Relaxed structures: CaRhGe3

In CaRhGe3, one Ca atom in 5 was replaced by Mg, Zr or Cd. All runs used one cell of 25 atoms, in which the atoms and the lattice relaxed.

CaRhGe3 (I4mm), relaxed in PBEsol:
{"group": "I4mm", "cell": {"a": 4.356, "c": 10.019}, "sites": [["Ca", "2a", 0, 0, 0.0034], ["Ge", "2a", 0, 0, 0.4159], ["Ge", "4b", 0, 0.5, 0.2585], ["Rh", "2a", 0, 0, 0.6517]]}

CaRhGe3 (I4mm), relaxed in HSE06:
{"group": "I4mm", "cell": {"a": 4.371, "c": 10.074}, "sites": [["Ca", "2a", 0, 0, 0.0035], ["Ge", "2a", 0, 0, 0.4167], ["Ge", "4b", 0, 0.5, 0.2579], ["Rh", "2a", 0, 0, 0.652]]}

CaRhGe3 (I4mm), relaxed in HISS:
{"group": "I4mm", "cell": {"a": 4.35, "c": 10.051}, "sites": [["Ca", "2a", 0, 0, 0.0032], ["Ge", "2a", 0, 0, 0.4164], ["Ge", "4b", 0, 0.5, 0.2582], ["Rh", "2a", 0, 0, 0.652]]}

Mg substituting for Ca in CaRhGe3 (I4mm), 1 in 5, relaxed in r2SCAN:
{"group": "I4", "cell": {"a": 9.684, "c": 10.221}, "sites": [["Ca", "8c", 0.0982, 0.3018, 0.8987], ["Ge", "2a", 0, 0, 0.8155], ["Ge", "4b", 0, 0.5, 0.1542], ["Ge", "8c", 0.0935, 0.2891, 0.3139], ["Ge", "8c", 0.1012, 0.7981, 0.1522], ["Ge", "8c", 0.1042, 0.7952, 0.6642], ["Mg", "2a", 0, 0, 0.4658], ["Rh", "2a", 0, 0, 0.0464], ["Rh", "8c", 0.0955, 0.2939, 0.547]]}

Mg substituting for Ca in CaRhGe3 (I4mm), 1 in 5, relaxed in PBEsol:
{"group": "I4", "cell": {"a": 9.619, "c": 10.207}, "sites": [["Ca", "8c", 0.0987, 0.3015, 0.8993], ["Ge", "2a", 0, 0, 0.8153], ["Ge", "4b", 0, 0.5, 0.1544], ["Ge", "8c", 0.0934, 0.29, 0.3141], ["Ge", "8c", 0.1013, 0.7983, 0.1523], ["Ge", "8c", 0.104, 0.7955, 0.665], ["Mg", "2a", 0, 0, 0.4609], ["Rh", "2a", 0, 0, 0.0456], ["Rh", "8c", 0.0955, 0.2938, 0.5466]]}

Mg substituting for Ca in CaRhGe3 (I4mm), 1 in 5, relaxed in HSE06:
{"group": "I4", "cell": {"a": 9.637, "c": 10.272}, "sites": [["Ca", "8c", 0.0984, 0.3018, 0.8994], ["Ge", "2a", 0, 0, 0.8171], ["Ge", "4b", 0, 0.5, 0.1539], ["Ge", "8c", 0.0934, 0.2891, 0.3144], ["Ge", "8c", 0.1014, 0.7978, 0.1516], ["Ge", "8c", 0.1043, 0.7956, 0.6646], ["Mg", "2a", 0, 0, 0.4627], ["Rh", "2a", 0, 0, 0.0466], ["Rh", "8c", 0.095, 0.2933, 0.5465]]}

Mg substituting for Ca in CaRhGe3 (I4mm), 1 in 5, relaxed in HISS:
{"group": "I4", "cell": {"a": 9.577, "c": 10.267}, "sites": [["Ca", "8c", 0.0985, 0.3018, 0.8991], ["Ge", "2a", 0, 0, 0.8178], ["Ge", "4b", 0, 0.5, 0.1538], ["Ge", "8c", 0.0933, 0.2896, 0.3137], ["Ge", "8c", 0.1016, 0.7975, 0.1518], ["Ge", "8c", 0.1042, 0.7958, 0.6655], ["Mg", "2a", 0, 0, 0.4629], ["Rh", "2a", 0, 0, 0.0469], ["Rh", "8c", 0.0947, 0.2927, 0.5461]]}

Zr substituting for Ca in CaRhGe3 (I4mm), 1 in 5, relaxed in r2SCAN:
{"group": "I4", "cell": {"a": 9.692, "c": 10.123}, "sites": [["Ca", "8c", 0.0972, 0.3, 0.9046], ["Ge", "2a", 0, 0, 0.8212], ["Ge", "4b", 0, 0.5, 0.1603], ["Ge", "8c", 0.0971, 0.2962, 0.3187], ["Ge", "8c", 0.0996, 0.8025, 0.6629], ["Ge", "8c", 0.1023, 0.7999, 0.1566], ["Rh", "2a", 0, 0, 0.0543], ["Rh", "8c", 0.0973, 0.2961, 0.5526], ["Zr", "2a", 0, 0, 0.3623]]}

Zr substituting for Ca in CaRhGe3 (I4mm), 1 in 5, relaxed in PBEsol:
{"group": "I4", "cell": {"a": 9.636, "c": 10.08}, "sites": [["Ca", "8c", 0.0977, 0.3002, 0.9049], ["Ge", "2a", 0, 0, 0.8216], ["Ge", "4b", 0, 0.5, 0.1597], ["Ge", "8c", 0.0972, 0.2965, 0.3181], ["Ge", "8c", 0.0993, 0.8026, 0.663], ["Ge", "8c", 0.1022, 0.7998, 0.1569], ["Rh", "2a", 0, 0, 0.0543], ["Rh", "8c", 0.0975, 0.2959, 0.5518], ["Zr", "2a", 0, 0, 0.3659]]}

Zr substituting for Ca in CaRhGe3 (I4mm), 1 in 5, relaxed in HSE06:
{"group": "I4", "cell": {"a": 9.651, "c": 10.151}, "sites": [["Ca", "8c", 0.0974, 0.3, 0.9052], ["Ge", "2a", 0, 0, 0.8225], ["Ge", "4b", 0, 0.5, 0.1596], ["Ge", "8c", 0.0968, 0.2964, 0.3193], ["Ge", "8c", 0.0994, 0.8028, 0.6624], ["Ge", "8c", 0.1027, 0.7999, 0.1562], ["Rh", "2a", 0, 0, 0.0548], ["Rh", "8c", 0.0974, 0.2958, 0.5521], ["Zr", "2a", 0, 0, 0.3631]]}

Zr substituting for Ca in CaRhGe3 (I4mm), 1 in 5, relaxed in HISS:
{"group": "I4", "cell": {"a": 9.603, "c": 10.126}, "sites": [["Ca", "8c", 0.0974, 0.2999, 0.905], ["Ge", "2a", 0, 0, 0.8224], ["Ge", "4b", 0, 0.5, 0.1598], ["Ge", "8c", 0.0965, 0.2966, 0.319], ["Ge", "8c", 0.0994, 0.8029, 0.6629], ["Ge", "8c", 0.1032, 0.7997, 0.1564], ["Rh", "2a", 0, 0, 0.0552], ["Rh", "8c", 0.0971, 0.2956, 0.552], ["Zr", "2a", 0, 0, 0.3619]]}

Cd substituting for Ca in CaRhGe3 (I4mm), 1 in 5, relaxed in r2SCAN:
{"group": "I4", "cell": {"a": 9.623, "c": 10.351}, "sites": [["Ca", "8c", 0.0988, 0.3011, 0.8986], ["Cd", "2a", 0, 0, 0.468], ["Ge", "2a", 0, 0, 0.8205], ["Ge", "4b", 0, 0.5, 0.1498], ["Ge", "8c", 0.0905, 0.2905, 0.3121], ["Ge", "8c", 0.1035, 0.7963, 0.1508], ["Ge", "8c", 0.1053, 0.7932, 0.6698], ["Rh", "2a", 0, 0, 0.0481], ["Rh", "8c", 0.0935, 0.2884, 0.5447]]}

Cd substituting for Ca in CaRhGe3 (I4mm), 1 in 5, relaxed in PBEsol:
{"group": "I4", "cell": {"a": 9.549, "c": 10.343}, "sites": [["Ca", "8c", 0.0988, 0.3011, 0.8989], ["Cd", "2a", 0, 0, 0.4688], ["Ge", "2a", 0, 0, 0.8192], ["Ge", "4b", 0, 0.5, 0.1501], ["Ge", "8c", 0.0899, 0.2897, 0.3128], ["Ge", "8c", 0.1033, 0.7967, 0.1503], ["Ge", "8c", 0.1051, 0.7934, 0.6704], ["Rh", "2a", 0, 0, 0.0459], ["Rh", "8c", 0.0935, 0.2882, 0.5441]]}

Cd substituting for Ca in CaRhGe3 (I4mm), 1 in 5, relaxed in HSE06:
{"group": "I4", "cell": {"a": 9.551, "c": 10.437}, "sites": [["Ca", "8c", 0.0994, 0.301, 0.8995], ["Cd", "2a", 0, 0, 0.4652], ["Ge", "2a", 0, 0, 0.8222], ["Ge", "4b", 0, 0.5, 0.1497], ["Ge", "8c", 0.0902, 0.2909, 0.3124], ["Ge", "8c", 0.1036, 0.7958, 0.1502], ["Ge", "8c", 0.1051, 0.7941, 0.6705], ["Rh", "2a", 0, 0, 0.0477], ["Rh", "8c", 0.0926, 0.2869, 0.5438]]}

Cd substituting for Ca in CaRhGe3 (I4mm), 1 in 5, relaxed in HISS:
{"group": "I4", "cell": {"a": 9.474, "c": 10.463}, "sites": [["Ca", "8c", 0.0995, 0.301, 0.8998], ["Cd", "2a", 0, 0, 0.4654], ["Ge", "2a", 0, 0, 0.8229], ["Ge", "4b", 0, 0.5, 0.1496], ["Ge", "8c", 0.0901, 0.2909, 0.3113], ["Ge", "8c", 0.1038, 0.7952, 0.1501], ["Ge", "8c", 0.105, 0.7948, 0.6721], ["Rh", "2a", 0, 0, 0.0476], ["Rh", "8c", 0.0916, 0.2849, 0.5429]]}
